Relaxed crystal structures

SrCeAlO4 (I4mm), relaxed in r2SCAN:
{"group": "I4mm", "cell": {"a": 3.749, "c": 12.429}, "sites": [["Sr", "2a", 0, 0, 0], ["Ce", "2a", 0, 0, 0.285], ["Al", "2a", 0, 0, 0.6383], ["O", "2a", 0, 0, 0.4784], ["O", "2a", 0, 0, 0.8032], ["O", "4b", 0, 0.5, 0.1473]]}

NaAlThO4 (I4mm), relaxed in r2SCAN:
{"group": "I4mm", "cell": {"a": 3.67, "c": 12.123}, "sites": [["Na", "2a", 0, 0, 0], ["Th", "2a", 0, 0, 0.2882], ["Al", "2a", 0, 0, 0.6207], ["O", "2a", 0, 0, 0.4716], ["O", "2a", 0, 0, 0.813], ["O", "4b", 0, 0.5, 0.1507]]}

LaCdAlO4 (I4mm), relaxed in r2SCAN:
{"group": "I4mm", "cell": {"a": 3.683, "c": 12.43}, "sites": [["Cd", "2a", 0, 0, 0], ["La", "2a", 0, 0, 0.2892], ["Al", "2a", 0, 0, 0.6279], ["O", "2a", 0, 0, 0.4815], ["O", "2a", 0, 0, 0.8205], ["O", "4b", 0, 0.5, 0.148]]}

LaMgAlO4 (I4mm), relaxed in r2SCAN:
{"group": "I4mm", "cell": {"a": 3.636, "c": 12.252}, "sites": [["Mg", "2a", 0, 0, 0], ["La", "2a", 0, 0, 0.2904], ["Al", "2a", 0, 0, 0.6226], ["O", "2a", 0, 0, 0.478], ["O", "2a", 0, 0, 0.8336], ["O", "4b", 0, 0.5, 0.1424]]}

CaBiAlO4 (I4mm), relaxed in r2SCAN:
{"group": "I4mm", "cell": {"a": 3.692, "c": 12.082}, "sites": [["Ca", "2a", 0, 0, 0], ["Bi", "2a", 0, 0, 0.2863], ["Al", "2a", 0, 0, 0.6347], ["O", "2a", 0, 0, 0.4748], ["O", "2a", 0, 0, 0.8068], ["O", "4b", 0, 0.5, 0.1409]]}
